Relaxed structures: Ca4SeSF4

In Ca4SeSF4, every Se atom was replaced by O or Te. Each began in the structure of Ca4SeSF4, and the atoms and the lattice relaxed within its symmetry.

Ca4SeSF4 (C2/m), relaxed in LDA (VASP):
{"group": "C2/m", "cell": {"a": 14.533, "b": 3.857, "c": 6.685, "beta": 117.37}, "sites": [["Ca", "4i", 0.1315, 0, 0.4687], ["Ca", "4i", 0.1322, 0.5, 0.961], ["F", "4i", 0.1912, 0, 0.8574], ["F", "4i", 0.1912, 0.5, 0.3583], ["S", "2d", 0, 0.5, 0.5], ["Se", "2a", 0, 0, 0]]}

Ca4SOF4 (C2/m), relaxed in PBEsol (our DFT code):
{"group": "C2/m", "cell": {"a": 13.978, "b": 3.775, "c": 6.529, "beta": 117.67}, "sites": [["Ca", "4i", 0.1189, 0, 0.8116], ["Ca", "4i", 0.1218, 0.5, 0.2791], ["F", "4i", 0.1861, 0, 0.5155], ["F", "4i", 0.1892, 0.5, 0.0254], ["O", "2a", 0, 0, 0], ["S", "2d", 0, 0.5, 0.5]]}

Ca4SOF4 (C2/m), relaxed in LDA (VASP):
{"group": "C2/m", "cell": {"a": 13.755, "b": 3.712, "c": 6.432, "beta": 117.76}, "sites": [["Ca", "4i", 0.1203, 0, 0.8112], ["Ca", "4i", 0.1215, 0.5, 0.2777], ["F", "4i", 0.1865, 0, 0.5173], ["F", "4i", 0.1897, 0.5, 0.0255], ["O", "2a", 0, 0, 0], ["S", "2d", 0, 0.5, 0.5]]}

Ca4TeSF4 (C2/m), relaxed in PBEsol (our DFT code) (doubtful: two programs disagree under PBEsol):
{"group": "C2/m", "cell": {"a": 14.792, "b": 3.985, "c": 7.346, "beta": 117.78}, "sites": [["Ca", "4i", 0.1303, 0.5, 0.9159], ["Ca", "4i", 0.1379, 0, 0.4737], ["F", "4i", 0.1903, 0.5, 0.3959], ["F", "4i", 0.1986, 0, 0.8471], ["S", "2d", 0, 0.5, 0.5], ["Te", "2a", 0, 0, 0]]}

Ca4TeSF4 (C2/m), relaxed in LDA (VASP):
{"group": "C2/m", "cell": {"a": 14.785, "b": 3.922, "c": 6.929, "beta": 117.39}, "sites": [["Ca", "4i", 0.1347, 0.5, 0.943], ["Ca", "4i", 0.1365, 0, 0.4766], ["F", "4i", 0.192, 0.5, 0.3701], ["F", "4i", 0.1942, 0, 0.8531], ["S", "2d", 0, 0.5, 0.5], ["Te", "2a", 0, 0, 0]]}

Ca4TeSF4 (C2/m), held on the lattice of Ca4SeSF4, relaxed in r2SCAN (our DFT code):
{"group": "C2/m", "cell": {"a": 14.824, "b": 3.959, "c": 6.861, "beta": 117.56}, "sites": [["Ca", "4i", 0.1348, 0, 0.4779], ["Ca", "4i", 0.1355, 0.5, 0.9522], ["F", "4i", 0.1924, 0.5, 0.3632], ["F", "4i", 0.1927, 0, 0.8568], ["S", "2d", 0, 0.5, 0.5], ["Te", "2a", 0, 0, 0]]}

Ca4TeSF4 (C2/m), held on the lattice of Ca4SeSF4, relaxed in PBEsol (our DFT code):
{"group": "C2/m", "cell": {"a": 14.741, "b": 3.925, "c": 6.803, "beta": 117.47}, "sites": [["Ca", "4i", 0.1346, 0, 0.4778], ["Ca", "4i", 0.1354, 0.5, 0.9524], ["F", "4i", 0.1919, 0.5, 0.3619], ["F", "4i", 0.1923, 0, 0.8567], ["S", "2d", 0, 0.5, 0.5], ["Te", "2a", 0, 0, 0]]}

Ca4TeSF4 (C2/m), held on the lattice of Ca4SeSF4, relaxed in LDA (VASP):
{"group": "C2/m", "cell": {"a": 14.534, "b": 3.857, "c": 6.685, "beta": 117.38}, "sites": [["Ca", "4i", 0.135, 0, 0.4784], ["Ca", "4i", 0.1362, 0.5, 0.9538], ["F", "4i", 0.1917, 0.5, 0.3613], ["F", "4i", 0.192, 0, 0.8566], ["S", "2d", 0, 0.5, 0.5], ["Te", "2a", 0, 0, 0]]}
